Relaxed structures from a DFT study of a vacancy of W in free-standing monolayer WS2 (2H) under 4% biaxial tension

They can include metastable forms and reference structures, such as a clean host or a free molecule. Learned potentials proposed many of the starting structures, and made any amorphous part.

A slab (S72W35, charge -1, net moment 1 μB), relaxed in HSE06:
107
Lattice="19.7116 0 0 -9.8558 17.0708 0 0 0 19" pbc="T T F"
S 7.958 15.977 7.948
S 16.487 1.847 8.019
S 3.26 1.881 8
S 6.575 1.901 7.976
S 9.86 1.902 7.977
S 13.152 1.9 7.982
S -0.004 2.124 7.964
S 4.934 4.744 7.976
S 8.22 4.745 7.976
S 11.503 4.742 7.979
S 14.789 4.732 7.979
S -1.652 4.846 7.972
S 1.66 4.833 7.975
S -3.289 7.611 7.973
S 0.001 7.632 7.966
S 3.29 7.61 7.97
S 6.577 7.588 7.977
S 9.859 7.59 7.978
S 13.14 7.586 7.979
S -4.909 10.416 7.973
S -1.636 10.436 7.97
S 1.632 10.433 7.97
S 4.904 10.41 7.973
S 8.223 10.44 7.981
S 11.493 10.442 7.979
S -6.485 13.217 7.972
S 3.234 13.248 7.968
S 6.472 13.204 7.977
S -3.246 13.255 7.966
S -0.004 13.267 7.97
S 9.843 13.356 8.022
S -8.02 16.004 7.965
S -4.841 16.092 7.975
S -1.62 16.115 7.97
S 1.612 16.113 7.974
S 4.813 16.074 7.977
W 9.852 -0.001 9.494
W 4.924 2.843 9.492
W 8.217 2.849 9.493
W 11.504 2.846 9.495
W 14.809 2.834 9.497
W 1.627 2.948 9.493
W -1.562 2.969 9.495
W -3.303 5.731 9.495
W 3.307 5.734 9.493
W 6.576 5.691 9.492
W 9.86 5.693 9.494
W 13.146 5.687 9.495
W 0.003 5.768 9.494
W -4.925 8.537 9.495
W 4.925 8.533 9.494
W 8.217 8.54 9.494
W 11.499 8.541 9.495
W -1.641 8.557 9.494
W 1.642 8.554 9.494
W -6.544 11.345 9.495
W 6.538 11.336 9.496
W -3.266 11.371 9.494
W -0.003 11.379 9.494
W 3.26 11.365 9.495
W 9.859 11.407 9.496
W -8.065 14.233 9.495
W -4.859 14.188 9.494
W -1.627 14.215 9.494
W 1.617 14.212 9.496
W 4.844 14.177 9.498
W 8.056 14.197 9.502
W -6.489 17.006 9.494
W 6.468 16.95 9.497
W -3.237 17.067 9.492
W 3.231 17.065 9.498
S 16.488 1.848 10.973
S 3.261 1.882 10.986
S 6.575 1.901 11.008
S 9.858 1.902 11.011
S 13.151 1.902 11.011
S -0.003 2.123 11.024
S 4.934 4.743 11.008
S 8.219 4.745 11.01
S 11.502 4.743 11.01
S 14.789 4.734 11.012
S -1.651 4.847 11.017
S 1.661 4.833 11.011
S -3.289 7.612 11.016
S 0.002 7.632 11.022
S 3.29 7.609 11.017
S 6.577 7.586 11.01
S 9.858 7.59 11.01
S 13.14 7.586 11.011
S -4.908 10.416 11.016
S -1.637 10.436 11.019
S 1.631 10.432 11.019
S 4.904 10.408 11.017
S 8.222 10.438 11.01
S 11.494 10.441 11.012
S -6.483 13.217 11.017
S 3.232 13.246 11.025
S 6.47 13.2 11.02
S -3.246 13.256 11.021
S -0.006 13.267 11.019
S 9.846 13.354 10.975
S -8.015 16.005 11.027
S -4.84 16.092 11.01
S -1.622 16.115 11.017
S 1.61 16.113 11.018
S 4.814 16.074 11.02
S 7.96 15.973 11.052

A slab (S72W35, charge -1, net moment 3 μB), relaxed in HSE06:
107
Lattice="19.7116 0 0 -9.8558 17.0708 0 0 0 19" pbc="T T F"
S 3.269 1.901 8.005
S 6.581 1.903 7.986
S 9.868 1.898 7.983
S 13.163 1.892 7.984
S 16.507 1.85 8.022
S 0.023 2.145 7.97
S 8.225 4.74 7.983
S 11.512 4.734 7.984
S 14.799 4.725 7.984
S -1.646 4.847 7.98
S 4.939 4.751 7.983
S 1.666 4.857 7.978
S -3.289 7.613 7.979
S -0.001 7.642 7.972
S 3.29 7.62 7.976
S 6.577 7.583 7.984
S 9.863 7.578 7.983
S 13.146 7.575 7.983
S -4.916 10.418 7.977
S -1.645 10.443 7.976
S 1.627 10.441 7.976
S 4.902 10.411 7.976
S 8.211 10.418 7.983
S 11.498 10.42 7.986
S -6.514 13.227 7.969
S 6.482 13.199 7.977
S -3.265 13.265 7.979
S -0.011 13.273 7.976
S 3.237 13.25 7.972
S 9.844 13.288 8.005
S 8.009 15.978 7.969
S -4.856 16.098 7.969
S -1.625 16.119 7.977
S 1.618 16.112 7.979
S 4.835 16.072 7.979
S -8.164 16.094 8.141
W 8.227 2.846 9.5
W 11.515 2.838 9.5
W 14.819 2.824 9.5
W 4.932 2.854 9.5
W -1.563 2.968 9.5
W 1.633 2.984 9.5
W -3.298 5.731 9.5
W 3.312 5.747 9.5
W 6.581 5.689 9.5
W 9.867 5.684 9.5
W 13.155 5.679 9.5
W 0.007 5.779 9.5
W -4.927 8.537 9.5
W 4.925 8.537 9.5
W 8.219 8.527 9.5
W 11.505 8.523 9.5
W -1.644 8.563 9.5
W 1.64 8.563 9.5
W -6.549 11.35 9.5
W 6.535 11.329 9.5
W -3.279 11.374 9.5
W -0.01 11.386 9.5
W 3.26 11.369 9.5
W 9.849 11.372 9.5
W -8.125 14.132 9.5
W -4.892 14.204 9.5
W -1.634 14.223 9.5
W 1.618 14.212 9.5
W 4.855 14.175 9.5
W 8.088 14.165 9.5
W 6.504 16.94 9.499
W -6.445 17.041 9.5
W -3.248 17.067 9.5
W -0.001 17.069 9.5
W 3.243 17.061 9.5
S -8.164 16.094 10.86
S 16.507 1.85 10.977
S 3.27 1.901 10.995
S 6.581 1.903 11.014
S 9.869 1.898 11.017
S 13.163 1.892 11.015
S 0.023 2.146 11.03
S 8.225 4.74 11.017
S 11.512 4.734 11.016
S 14.799 4.725 11.015
S -1.646 4.847 11.02
S 4.939 4.751 11.017
S 1.667 4.858 11.022
S -3.289 7.613 11.021
S -0.001 7.642 11.028
S 3.29 7.62 11.024
S 6.577 7.583 11.016
S 9.863 7.578 11.017
S 13.146 7.575 11.017
S -4.916 10.418 11.023
S -1.645 10.443 11.024
S 1.627 10.441 11.024
S 4.902 10.411 11.024
S 8.211 10.418 11.017
S 11.498 10.42 11.014
S -6.514 13.227 11.031
S 6.482 13.199 11.022
S -3.265 13.265 11.021
S -0.011 13.273 11.024
S 3.237 13.25 11.028
S 9.844 13.288 10.995
S 8.009 15.978 11.029
S -4.856 16.098 11.031
S -1.625 16.119 11.023
S 1.618 16.112 11.021
S 4.835 16.073 11.02

A slab (S72W35, charge -1, net moment 1 μB), relaxed in HSE06:
107
Lattice="19.7116 0 0 -9.8558 17.0708 0 0 0 19" pbc="T T F"
S 3.253 1.891 8.014
S 6.577 1.903 7.987
S 9.865 1.9 7.985
S 13.155 1.895 7.988
S 16.488 1.862 8.019
S 0.02 2.145 7.975
S 4.936 4.746 7.985
S 8.221 4.741 7.986
S 11.507 4.737 7.986
S 14.793 4.731 7.988
S -1.651 4.842 7.984
S 1.661 4.86 7.979
S -3.289 7.611 7.98
S -0.002 7.64 7.975
S 3.29 7.619 7.979
S 6.576 7.584 7.985
S 9.861 7.58 7.985
S 13.144 7.577 7.985
S -4.911 10.413 7.979
S -1.64 10.439 7.978
S 1.63 10.439 7.978
S 4.903 10.412 7.978
S 8.214 10.423 7.984
S 11.497 10.423 7.986
S -6.493 13.213 7.965
S 6.477 13.202 7.978
S -3.251 13.258 7.978
S -0.005 13.271 7.978
S 3.238 13.252 7.974
S 9.845 13.308 8.012
S 8.008 15.981 7.973
S -4.834 16.088 7.966
S -1.617 16.118 7.979
S 1.62 16.113 7.98
S 4.836 16.08 7.982
S -8.131 16.075 8.137
W 9.858 -0.001 9.502
W 8.223 2.846 9.502
W 11.51 2.842 9.503
W 14.81 2.83 9.503
W 4.926 2.85 9.502
W -1.592 2.963 9.503
W 1.604 2.991 9.503
W -3.3 5.733 9.503
W 3.311 5.743 9.502
W 6.577 5.69 9.502
W 9.863 5.686 9.502
W 13.149 5.682 9.503
W 0.004 5.778 9.503
W -4.926 8.534 9.502
W 4.926 8.537 9.502
W 8.217 8.531 9.501
W 11.503 8.527 9.502
W -1.644 8.561 9.503
W 1.64 8.562 9.502
W -6.545 11.344 9.501
W 6.537 11.332 9.501
W -3.272 11.37 9.501
W -0.006 11.384 9.502
W 3.261 11.369 9.502
W 9.851 11.38 9.5
W -8.093 14.13 9.499
W -4.874 14.194 9.5
W -1.627 14.219 9.501
W 1.62 14.214 9.502
W 4.854 14.179 9.502
W 8.068 14.186 9.501
W -6.427 17.015 9.501
W 6.494 16.968 9.502
W -3.24 17.067 9.501
W 3.241 17.062 9.503
S -8.13 16.075 10.861
S 3.254 1.889 10.99
S 6.577 1.903 11.016
S 9.865 1.899 11.02
S 13.155 1.895 11.018
S 16.488 1.861 10.987
S 0.022 2.147 11.034
S 4.936 4.745 11.019
S 8.221 4.741 11.018
S 11.506 4.738 11.019
S 14.792 4.731 11.019
S -1.651 4.843 11.023
S 1.663 4.861 11.026
S -3.289 7.612 11.025
S -0.001 7.641 11.031
S 3.291 7.619 11.025
S 6.576 7.584 11.018
S 9.861 7.581 11.018
S 13.143 7.578 11.02
S -4.912 10.414 11.024
S -1.64 10.44 11.026
S 1.63 10.44 11.026
S 4.904 10.412 11.025
S 8.214 10.424 11.018
S 11.496 10.424 11.015
S -6.494 13.215 11.034
S 6.478 13.201 11.025
S -3.252 13.258 11.024
S -0.006 13.272 11.026
S 3.239 13.252 11.03
S 9.846 13.309 10.988
S 8.009 15.979 11.031
S -4.835 16.087 11.035
S -1.618 16.118 11.024
S 1.619 16.113 11.025
S 4.837 16.079 11.022

A slab (S72W35, charge -2, net moment 2 μB), relaxed in r2SCAN+rVV10:
107
Lattice="19.7807 0 0 -9.8903 17.1306 0 0 0 19" pbc="T T F"
S 3.241 1.871 8.014
S 6.585 1.903 7.981
S 9.89 1.906 7.979
S 13.195 1.903 7.979
S 16.539 1.872 8.01
S -0.001 2.122 7.971
S 4.941 4.751 7.981
S 8.24 4.757 7.98
S 11.54 4.757 7.979
S 14.839 4.751 7.979
S -1.661 4.857 7.975
S 1.661 4.856 7.976
S -3.301 7.64 7.972
S 3.3 7.639 7.972
S 6.595 7.612 7.979
S 9.89 7.615 7.979
S 13.185 7.612 7.978
S 0 7.661 7.967
S -4.924 10.452 7.972
S -1.64 10.473 7.97
S 1.64 10.473 7.97
S 4.924 10.452 7.972
S 8.246 10.475 7.98
S 11.535 10.476 7.98
S -6.514 13.263 7.976
S -3.256 13.3 7.968
S 0 13.314 7.97
S 3.255 13.299 7.967
S 6.514 13.263 7.974
S 9.89 13.387 8.011
S -8.049 16.067 7.968
S -4.854 16.14 7.976
S 4.853 16.14 7.974
S 8.049 16.067 7.966
S -1.624 16.169 7.972
S 1.623 16.168 7.971
W 4.925 2.843 9.501
W 14.855 2.843 9.498
W 8.238 2.853 9.499
W 11.542 2.853 9.499
W -1.597 2.969 9.499
W 1.597 2.968 9.502
W 6.59 5.707 9.5
W 9.89 5.71 9.499
W 13.19 5.707 9.499
W -3.314 5.755 9.499
W 0 5.79 9.499
W 3.313 5.755 9.5
W -4.941 8.567 9.499
W -1.647 8.588 9.499
W 1.647 8.588 9.499
W 4.941 8.567 9.499
W 8.242 8.569 9.499
W 11.538 8.569 9.499
W -6.562 11.383 9.5
W -3.276 11.409 9.499
W 0 11.42 9.499
W 3.276 11.409 9.498
W 6.562 11.383 9.499
W 9.89 11.443 9.499
W -4.876 14.235 9.5
W 4.876 14.235 9.498
W -8.118 14.263 9.5
W -1.629 14.262 9.499
W 1.629 14.262 9.498
W 8.118 14.263 9.498
W -6.521 17.028 9.502
W 6.521 17.028 9.498
W -3.249 17.122 9.5
W 0 17.126 9.499
W 3.249 17.122 9.498
S 3.242 1.871 10.99
S 6.586 1.903 11.019
S 9.891 1.905 11.019
S 13.195 1.903 11.017
S 16.538 1.871 10.986
S -0.001 2.128 11.034
S 4.941 4.751 11.019
S 8.241 4.757 11.019
S 11.54 4.757 11.018
S 14.839 4.751 11.018
S -1.662 4.858 11.024
S 1.66 4.858 11.024
S -3.301 7.64 11.026
S 3.3 7.64 11.026
S 6.595 7.612 11.02
S 9.89 7.615 11.019
S 13.185 7.612 11.019
S 0 7.661 11.031
S -4.924 10.452 11.026
S -1.64 10.473 11.028
S 1.64 10.473 11.027
S 4.924 10.452 11.026
S 8.246 10.475 11.018
S 11.535 10.475 11.018
S -6.514 13.263 11.024
S -3.255 13.299 11.031
S 0 13.314 11.027
S 3.255 13.3 11.03
S 6.513 13.263 11.023
S 9.89 13.387 10.987
S -8.049 16.068 11.033
S -4.852 16.139 11.025
S 4.853 16.14 11.022
S 8.05 16.068 11.029
S -1.623 16.168 11.026
S 1.624 16.168 11.025

A slab (S72W35, charge -2), relaxed in r2SCAN+rVV10:
107
Lattice="19.7807 0 0 -9.8903 17.1306 0 0 0 19" pbc="T T F"
S 16.58 1.85 8.03
S 3.264 1.896 7.998
S 6.595 1.901 7.978
S 9.897 1.903 7.979
S 13.21 1.899 7.981
S -0.007 2.147 7.958
S 14.851 4.741 7.981
S 1.669 4.847 7.981
S 4.95 4.755 7.981
S 8.249 4.756 7.978
S 11.55 4.752 7.981
S -1.653 4.88 7.97
S -3.3 7.646 7.974
S 3.303 7.64 7.971
S 6.6 7.61 7.978
S 9.896 7.61 7.979
S 13.191 7.609 7.979
S 0.004 7.666 7.968
S -4.929 10.462 7.972
S -1.645 10.479 7.971
S 1.64 10.475 7.971
S 4.927 10.452 7.971
S 8.248 10.467 7.981
S 11.542 10.47 7.978
S -6.54 13.282 7.977
S -3.271 13.309 7.968
S -0.007 13.315 7.971
S 3.254 13.295 7.968
S 6.528 13.264 7.981
S 9.88 13.357 7.999
S -8.116 16.106 7.99
S 4.838 16.123 7.97
S 8.03 16.068 7.962
S -4.882 16.153 7.976
S -1.634 16.169 7.972
S 1.619 16.166 7.974
W 4.939 2.844 9.499
W 11.552 2.848 9.499
W 14.874 2.833 9.5
W 8.245 2.852 9.499
W -1.543 3.003 9.501
W 1.652 2.95 9.499
W 6.599 5.708 9.499
W 9.898 5.706 9.499
W 13.201 5.703 9.499
W -3.309 5.758 9.5
W 0.005 5.796 9.5
W 3.318 5.757 9.499
W -4.942 8.574 9.499
W -1.646 8.595 9.499
W 1.651 8.59 9.499
W 4.945 8.567 9.499
W 8.247 8.563 9.499
W 11.543 8.565 9.499
W -6.568 11.392 9.499
W -3.283 11.418 9.499
W -0.003 11.423 9.499
W 3.277 11.408 9.499
W 6.564 11.381 9.5
W 9.897 11.432 9.499
W -4.896 14.247 9.498
W 4.873 14.229 9.5
W 8.161 14.227 9.501
W -8.161 14.28 9.499
W -1.639 14.265 9.499
W 1.625 14.259 9.499
W 6.52 16.968 9.501
W -6.557 17.059 9.498
W -3.259 17.123 9.498
W -0.006 17.124 9.499
W 3.249 17.118 9.5
S 3.264 1.895 10.999
S 6.595 1.9 11.019
S 9.896 1.903 11.019
S 13.209 1.899 11.019
S 16.579 1.85 10.972
S -0.007 2.144 11.04
S 14.85 4.742 11.018
S 1.67 4.847 11.018
S 4.951 4.755 11.017
S 8.249 4.756 11.019
S 11.549 4.753 11.018
S -1.653 4.881 11.03
S -3.301 7.647 11.024
S 3.304 7.64 11.027
S 6.6 7.61 11.019
S 9.896 7.61 11.019
S 13.191 7.609 11.019
S 0.004 7.667 11.031
S -4.929 10.462 11.026
S -1.645 10.48 11.027
S 1.64 10.475 11.027
S 4.927 10.451 11.027
S 8.248 10.467 11.017
S 11.542 10.469 11.02
S -6.539 13.282 11.021
S -3.271 13.309 11.029
S -0.008 13.316 11.028
S 3.253 13.295 11.032
S 6.528 13.263 11.019
S 9.882 13.357 11
S -8.114 16.105 11.008
S 4.838 16.123 11.031
S 8.029 16.066 11.042
S -4.881 16.153 11.02
S -1.635 16.169 11.026
S 1.618 16.166 11.025

A slab (S72W35, charge -2, net moment 2 μB), relaxed in HSE06:
107
Lattice="19.7116 0 0 -9.8558 17.0708 0 0 0 19" pbc="T T F"
S 3.229 1.864 8.02
S 6.564 1.897 7.985
S 9.856 1.899 7.984
S 13.148 1.897 7.986
S 16.482 1.864 8.019
S -0.001 2.141 7.973
S 4.925 4.735 7.985
S 8.213 4.741 7.984
S 11.499 4.741 7.985
S 14.786 4.736 7.986
S 1.656 4.849 7.979
S -1.656 4.851 7.979
S -3.29 7.615 7.978
S 0 7.639 7.972
S 3.289 7.615 7.977
S 6.573 7.585 7.984
S 9.856 7.587 7.985
S 13.139 7.585 7.985
S -4.906 10.414 7.978
S -1.634 10.437 7.975
S 1.634 10.437 7.975
S 4.905 10.414 7.977
S 8.217 10.437 7.985
S 11.495 10.437 7.986
S -6.484 13.212 7.979
S 6.483 13.211 7.979
S -3.241 13.251 7.972
S 0 13.267 7.975
S 3.24 13.251 7.972
S 9.855 13.34 8.018
S -8.002 15.999 7.97
S 8 15.999 7.97
S -4.828 16.08 7.979
S -1.616 16.112 7.977
S 1.616 16.112 7.977
S 4.827 16.079 7.979
W 4.91 2.834 9.499
W 8.21 2.844 9.499
W 11.501 2.844 9.5
W 14.802 2.834 9.5
W -1.594 2.973 9.5
W 1.594 2.973 9.501
W -3.304 5.739 9.5
W 3.304 5.739 9.499
W 6.569 5.687 9.499
W 9.856 5.69 9.5
W 13.143 5.688 9.5
W 0 5.778 9.5
W -4.924 8.538 9.5
W 4.924 8.537 9.499
W 8.214 8.537 9.499
W 11.497 8.538 9.5
W -1.642 8.561 9.5
W 1.641 8.56 9.5
W -6.538 11.34 9.5
W 6.538 11.339 9.499
W -3.263 11.369 9.5
W 0 11.38 9.5
W 3.263 11.369 9.5
W 9.856 11.401 9.499
W -8.08 14.204 9.499
W -4.853 14.182 9.5
W -1.622 14.212 9.5
W 1.621 14.212 9.5
W 4.852 14.181 9.5
W 8.078 14.203 9.499
W -6.485 16.965 9.5
W 6.485 16.964 9.499
W -3.234 17.062 9.499
W 0 17.066 9.5
W 3.234 17.062 9.5
S 3.23 1.864 10.981
S 6.564 1.897 11.013
S 9.856 1.899 11.015
S 13.148 1.897 11.014
S 16.482 1.864 10.98
S 0 2.144 11.03
S 4.925 4.736 11.013
S 8.212 4.741 11.014
S 11.499 4.741 11.015
S 14.786 4.735 11.014
S -1.656 4.85 11.021
S 1.656 4.851 11.021
S -3.29 7.615 11.022
S 0 7.639 11.028
S 3.289 7.615 11.022
S 6.573 7.585 11.014
S 9.856 7.587 11.014
S 13.138 7.585 11.015
S -4.906 10.415 11.022
S -1.634 10.437 11.024
S 1.634 10.437 11.024
S 4.905 10.414 11.022
S 8.217 10.437 11.013
S 11.494 10.437 11.014
S -6.485 13.213 11.02
S 6.483 13.211 11.02
S -3.241 13.251 11.027
S 0 13.267 11.024
S 3.24 13.251 11.027
S 9.856 13.341 10.98
S -8.003 16.002 11.026
S 8.001 15.999 11.028
S -4.828 16.08 11.02
S -1.616 16.112 11.022
S 1.616 16.112 11.022
S 4.827 16.079 11.02

A slab (S72W35, charge -2), relaxed in HSE06:
107
Lattice="19.7116 0 0 -9.8558 17.0708 0 0 0 19" pbc="T T F"
S 16.523 1.842 8.037
S 3.252 1.89 8.005
S 6.573 1.893 7.984
S 9.861 1.896 7.985
S 13.162 1.894 7.987
S -0.011 2.158 7.962
S 4.934 4.738 7.987
S 8.22 4.739 7.984
S 11.508 4.736 7.986
S 14.797 4.725 7.986
S 1.664 4.835 7.985
S -1.648 4.871 7.973
S -3.29 7.622 7.979
S 0.004 7.643 7.972
S 3.292 7.614 7.976
S 6.577 7.583 7.984
S 9.861 7.583 7.984
S 13.144 7.583 7.985
S -4.912 10.425 7.977
S -1.64 10.444 7.976
S 1.633 10.438 7.976
S 4.908 10.414 7.977
S 8.219 10.429 7.987
S 11.502 10.431 7.984
S -6.514 13.233 7.982
S 3.239 13.247 7.973
S 6.501 13.214 7.986
S -3.26 13.262 7.974
S -0.009 13.269 7.976
S 9.844 13.307 8.005
S -8.076 16.043 7.999
S 7.984 16.002 7.964
S -4.861 16.094 7.981
S -1.629 16.112 7.978
S 1.611 16.109 7.98
S 4.813 16.063 7.974
W 4.923 2.834 9.5
W 8.216 2.843 9.5
W 11.511 2.839 9.5
W 14.82 2.824 9.5
W 1.649 2.949 9.499
W -1.543 3.004 9.5
W -3.299 5.741 9.5
W 3.306 5.738 9.5
W 6.577 5.688 9.5
W 9.863 5.686 9.5
W 13.153 5.683 9.5
W 0.005 5.781 9.499
W -4.925 8.545 9.5
W 4.927 8.536 9.5
W 8.218 8.531 9.5
W 11.501 8.534 9.5
W -1.641 8.566 9.5
W 1.644 8.561 9.5
W 6.539 11.339 9.5
W -6.544 11.351 9.5
W -3.272 11.378 9.5
W -0.004 11.383 9.5
W 3.264 11.367 9.5
W 9.862 11.389 9.5
W -8.13 14.222 9.5
W -4.877 14.196 9.5
W -1.634 14.215 9.5
W 1.617 14.209 9.5
W 4.851 14.177 9.5
W 8.128 14.168 9.5
W 6.484 16.905 9.5
W -6.526 16.996 9.5
W -3.247 17.062 9.5
W -0.007 17.064 9.5
W 3.235 17.058 9.5
S 16.523 1.842 10.963
S 3.252 1.891 10.994
S 6.573 1.894 11.016
S 9.861 1.896 11.015
S 13.162 1.894 11.013
S -0.01 2.159 11.038
S 4.934 4.738 11.012
S 8.22 4.74 11.016
S 11.508 4.736 11.014
S 14.797 4.725 11.013
S 1.664 4.835 11.014
S -1.648 4.872 11.026
S -3.29 7.622 11.02
S 0.004 7.643 11.027
S 3.292 7.613 11.023
S 6.577 7.583 11.016
S 9.861 7.582 11.016
S 13.144 7.583 11.015
S -4.912 10.425 11.023
S -1.64 10.444 11.024
S 1.633 10.438 11.023
S 4.908 10.414 11.023
S 8.218 10.428 11.013
S 11.502 10.431 11.016
S -6.514 13.233 11.019
S 3.238 13.246 11.027
S 6.501 13.213 11.015
S -3.26 13.262 11.026
S -0.009 13.269 11.024
S 9.844 13.307 10.996
S -8.079 16.044 10.999
S 7.983 16.002 11.037
S -4.861 16.094 11.019
S -1.629 16.112 11.022
S 1.61 16.109 11.02
S 4.813 16.063 11.027

A slab (S72W35, charge -2), relaxed in HSE06:
107
Lattice="19.7116 0 0 -9.8558 17.0708 0 0 0 19" pbc="T T F"
S 3.216 1.861 8.025
S 6.56 1.895 7.985
S 9.853 1.899 7.985
S 13.143 1.899 7.987
S 16.464 1.869 8.013
S 0 2.137 7.972
S 4.922 4.732 7.986
S 8.209 4.741 7.985
S 11.495 4.742 7.985
S 14.783 4.74 7.986
S -1.659 4.844 7.981
S 1.652 4.854 7.977
S -3.289 7.614 7.977
S 0 7.638 7.973
S 3.29 7.616 7.978
S 6.571 7.585 7.984
S 9.853 7.587 7.985
S 13.137 7.586 7.986
S -4.903 10.412 7.977
S -1.63 10.436 7.976
S 1.637 10.438 7.975
S 4.908 10.417 7.978
S 8.218 10.437 7.986
S 11.496 10.436 7.985
S -6.48 13.208 7.978
S -3.235 13.248 7.971
S 6.489 13.217 7.98
S 0.005 13.267 7.976
S 3.247 13.255 7.973
S 9.847 13.338 8.018
S -8.003 16.002 7.976
S 8.009 16.004 7.969
S -4.82 16.073 7.976
S -1.612 16.111 7.978
S 1.621 16.113 7.977
S 4.838 16.087 7.982
W 4.906 2.831 9.499
W 8.206 2.843 9.5
W 11.497 2.846 9.501
W 14.796 2.839 9.501
W -1.616 2.962 9.5
W 1.574 2.979 9.5
W -3.305 5.739 9.501
W 3.302 5.737 9.5
W 6.565 5.687 9.5
W 9.853 5.69 9.5
W 13.139 5.688 9.5
W -0.001 5.777 9.5
W -4.922 8.536 9.5
W 4.926 8.539 9.5
W 8.212 8.537 9.5
W 11.495 8.539 9.5
W -1.641 8.559 9.5
W 1.642 8.561 9.5
W -6.535 11.337 9.5
W 6.54 11.344 9.5
W -3.26 11.367 9.5
W 0.004 11.38 9.5
W 3.267 11.371 9.5
W 9.857 11.4 9.5
W -8.08 14.196 9.499
W -4.846 14.178 9.499
W -1.617 14.21 9.5
W 1.626 14.214 9.501
W 4.86 14.187 9.5
W 8.084 14.21 9.5
W -6.482 16.945 9.499
W 6.49 16.987 9.5
W -3.232 17.061 9.5
W 0.004 17.066 9.5
W 3.237 17.063 9.501
S 3.216 1.86 10.974
S 6.559 1.895 11.014
S 9.853 1.899 11.016
S 13.143 1.899 11.015
S 16.465 1.869 10.988
S 0.001 2.137 11.028
S 4.922 4.732 11.014
S 8.209 4.741 11.014
S 11.495 4.742 11.016
S 14.783 4.74 11.015
S -1.659 4.844 11.02
S 1.653 4.854 11.022
S -3.289 7.614 11.024
S 0 7.638 11.028
S 3.29 7.615 11.022
S 6.571 7.585 11.016
S 9.853 7.588 11.015
S 13.137 7.586 11.015
S -4.903 10.413 11.022
S -1.631 10.436 11.024
S 1.637 10.438 11.025
S 4.908 10.417 11.023
S 8.218 10.437 11.013
S 11.496 10.437 11.014
S -6.481 13.208 11.021
S -3.236 13.248 11.028
S 6.49 13.217 11.02
S 0.005 13.267 11.025
S 3.247 13.255 11.027
S 9.848 13.338 10.981
S -8.003 16.002 11.022
S 8.009 16.004 11.031
S -4.821 16.073 11.023
S -1.613 16.111 11.022
S 1.62 16.113 11.024
S 4.838 16.087 11.019

A slab (S72W35), relaxed in rev-vdW-DF2:
107
Lattice="19.801 0 0 -9.9005 17.1482 0 0 0 19" pbc="T T F"
S 3.253 1.893 7.996
S 6.599 1.905 7.972
S 9.899 1.91 7.967
S 13.205 1.913 7.963
S 16.535 1.871 7.997
S -0.045 2.11 7.958
S 1.655 4.837 7.963
S 4.955 4.757 7.96
S 8.253 4.762 7.966
S 11.552 4.765 7.968
S 14.852 4.762 7.974
S -1.675 4.871 7.967
S -3.304 7.641 7.967
S 3.306 7.649 7.956
S 6.606 7.621 7.965
S 9.899 7.62 7.966
S 13.198 7.617 7.967
S -0.002 7.661 7.957
S -4.929 10.46 7.957
S -1.643 10.481 7.961
S 1.644 10.485 7.96
S 4.935 10.466 7.965
S 8.251 10.481 7.972
S 11.543 10.478 7.96
S -6.539 13.296 7.963
S -3.264 13.318 7.956
S -0.002 13.33 7.961
S 3.266 13.316 7.957
S 6.519 13.263 7.966
S 9.913 13.386 7.996
S -8.053 16.134 7.959
S 8.094 16.054 7.957
S -4.845 16.162 7.966
S -1.63 16.189 7.966
S 1.624 16.187 7.958
S 4.883 16.163 7.965
W 6.646 0 9.512
W 9.901 0 9.5
W 13.155 0 9.489
W 4.936 2.85 9.499
W 14.866 2.85 9.502
W 8.25 2.859 9.502
W 11.551 2.859 9.498
W -1.607 2.966 9.461
W 1.608 2.966 9.538
W 6.601 5.715 9.496
W 9.901 5.716 9.5
W 13.201 5.715 9.503
W -3.323 5.755 9.514
W 0 5.785 9.5
W 3.323 5.755 9.487
W -4.95 8.574 9.501
W -1.65 8.592 9.503
W 1.65 8.592 9.497
W 4.95 8.574 9.499
W 8.252 8.574 9.501
W 11.55 8.574 9.497
W -6.578 11.393 9.487
W -3.284 11.423 9.498
W 0 11.432 9.5
W 3.284 11.423 9.502
W 6.578 11.392 9.511
W 9.901 11.449 9.499
W -8.135 14.273 9.538
W -4.89 14.255 9.499
W -1.634 14.281 9.502
W 1.634 14.281 9.498
W 4.89 14.255 9.5
W 8.135 14.273 9.462
W -6.527 17.057 9.461
W 6.528 17.057 9.539
S 3.266 1.871 11.003
S 6.597 1.913 11.038
S 9.902 1.91 11.034
S 13.202 1.905 11.028
S 16.549 1.892 11.004
S 0.047 2.108 11.041
S -1.655 4.837 11.037
S 4.949 4.762 11.026
S 8.25 4.766 11.032
S 11.549 4.762 11.033
S 14.846 4.757 11.04
S 1.675 4.872 11.033
S -3.306 7.649 11.044
S 3.305 7.642 11.033
S 6.604 7.617 11.032
S 9.902 7.621 11.032
S 13.195 7.621 11.034
S 0.002 7.662 11.044
S -4.935 10.466 11.034
S -1.645 10.485 11.04
S 1.643 10.481 11.039
S 4.93 10.46 11.042
S 8.259 10.478 11.037
S 11.55 10.481 11.026
S -6.518 13.262 11.033
S -3.266 13.316 11.043
S 0.002 13.33 11.04
S 3.264 13.318 11.044
S 6.539 13.295 11.036
S 9.888 13.384 11.004
S -8.094 16.052 11.044
S 8.05 16.132 11.044
S -4.883 16.163 11.036
S -1.624 16.187 11.043
S 1.63 16.189 11.035
S 4.845 16.162 11.035
